Relaxed structures: In0.5625Ga0.4375As/In0.25Al0.75As0.5Sb0.5 on In0.625Al0.375As(001)

Each layer is strained to the substrate's lattice, and an alloy is one quasirandom cell.

Bulk In0.25Al0.75As0.5Sb0.5, strained in its (001) plane (12 Al, 8 As, 4 In and 8 Sb atoms), relaxed in r2SCAN+rVV10:
32
Lattice="8.3835 0 0 0 8.3835 0 0 0 12.1535" pbc="T T T"
Al 4.184 4.222 0.553
Al 0.021 4.389 0.655
Al 4.267 8.334 0.659
In 8.3 8.233 0.8
Sb 2.136 4.249 2.242
Sb 6.257 4.323 2.164
As 6.132 8.237 2.235
Sb 2.219 8.353 2.339
In 6.271 2.006 3.699
Al 2.102 2.13 3.839
Al 6.148 6.382 3.811
Al 2.237 6.275 3.938
Sb 8.346 6.316 5.307
As 4.237 6.32 5.365
Sb 0.029 2.056 5.465
Sb 4.153 2.084 5.479
Al 4.3 4.35 6.828
Al 8.254 4.243 6.927
Al 4.192 8.236 6.929
Al 0.008 8.31 7.032
Sb 2.126 4.307 8.323
As 6.236 4.33 8.336
As 2.133 8.217 8.341
As 6.257 8.246 8.333
In 6.191 2.095 9.75
In 2.22 1.984 9.835
Al 6.262 6.29 9.855
Al 2.119 6.368 9.95
As 8.365 6.258 11.219
As 4.21 6.317 11.317
Sb 8.369 2.156 11.434
As 4.237 2.053 11.494

A superlattice of the two layers (18 Al, 34 As, 11 Ga, 19 In and 14 Sb atoms), relaxed in r2SCAN:
96
Lattice="8.3835 0 0 0 8.3835 0 0 0 35.8108" pbc="T T T"
In 8.344 4.246 0.8
Ga 4.218 4.303 0.793
In 4.197 8.298 0.832
In 8.37 8.331 0.904
As 2.185 4.323 2.199
As 6.186 4.221 2.291
As 2.111 8.275 2.407
As 6.263 0.002 2.455
In 2.119 2.172 3.722
Ga 6.246 2.164 3.717
Ga 2.11 6.228 3.739
Ga 6.265 6.244 3.728
As 8.266 2.208 5.132
As 4.193 6.194 5.09
As 8.374 6.185 5.057
As 4.295 2.2 5.191
Ga 8.342 4.225 6.543
Ga 4.227 4.232 6.566
In 4.225 8.355 6.577
In 8.336 8.36 6.561
As 2.09 4.195 7.846
As 6.289 4.295 7.966
As 2.094 0.012 8.055
As 6.275 8.283 8.175
In 2.114 2.168 9.514
In 6.275 2.159 9.521
In 2.114 6.229 9.503
Ga 6.277 6.225 9.507
As 8.279 6.249 10.913
As 0.005 2.112 11.04
As 4.303 6.169 10.988
As 4.194 2.209 11.105
Ga 4.231 4.223 12.509
In 4.24 8.347 12.483
In 8.337 8.331 12.493
In 8.354 4.224 12.552
As 2.216 4.291 13.925
As 6.176 4.187 14.029
As 2.101 8.269 13.977
As 6.285 8.381 14.119
In 2.123 2.097 15.392
Ga 6.26 2.121 15.425
Ga 2.145 6.27 15.376
Ga 6.246 6.254 15.407
As 0.015 6.18 16.675
As 8.288 2.172 16.821
As 4.184 6.291 16.815
As 4.29 2.066 16.902
Al 0.002 4.229 18.162
Al 4.198 4.197 18.16
Al 4.266 8.35 18.224
In 8.324 8.311 18.228
Sb 6.283 4.301 19.722
As 6.18 8.248 19.725
Sb 2.194 0 19.848
Sb 2.108 4.2 19.768
In 6.276 1.983 21.232
Al 6.177 6.395 21.307
Al 2.103 2.121 21.389
Al 2.213 6.273 21.406
As 4.231 6.322 22.825
Sb 8.354 6.322 22.815
Sb 0.027 2.056 22.992
Sb 4.16 2.077 23.001
Al 4.3 4.362 24.311
Al 8.256 4.25 24.426
Al 4.192 8.221 24.415
Al 0.011 8.308 24.535
Sb 2.129 4.311 25.813
As 6.235 4.339 25.818
As 2.137 8.216 25.824
As 6.257 8.243 25.812
In 6.194 2.097 27.218
In 2.218 1.981 27.316
Al 6.266 6.297 27.33
Al 2.118 6.376 27.429
As 8.364 6.274 28.693
As 4.215 6.325 28.772
Sb 8.366 2.14 28.916
As 4.241 2.054 28.957
Al 4.183 4.231 30.141
Al 0.021 4.392 30.253
Al 4.279 8.332 30.265
In 8.29 8.224 30.461
Sb 6.25 4.336 31.741
Sb 2.142 4.276 31.819
As 6.103 8.234 31.886
Sb 2.251 8.341 31.949
In 6.247 2.044 33.294
Al 2.13 2.15 33.383
Al 6.102 6.344 33.435
Al 2.27 6.266 33.558
Sb 8.34 6.33 34.823
Sb 0.06 2.061 34.952
As 4.231 6.212 35.037
Sb 4.13 2.194 35.069
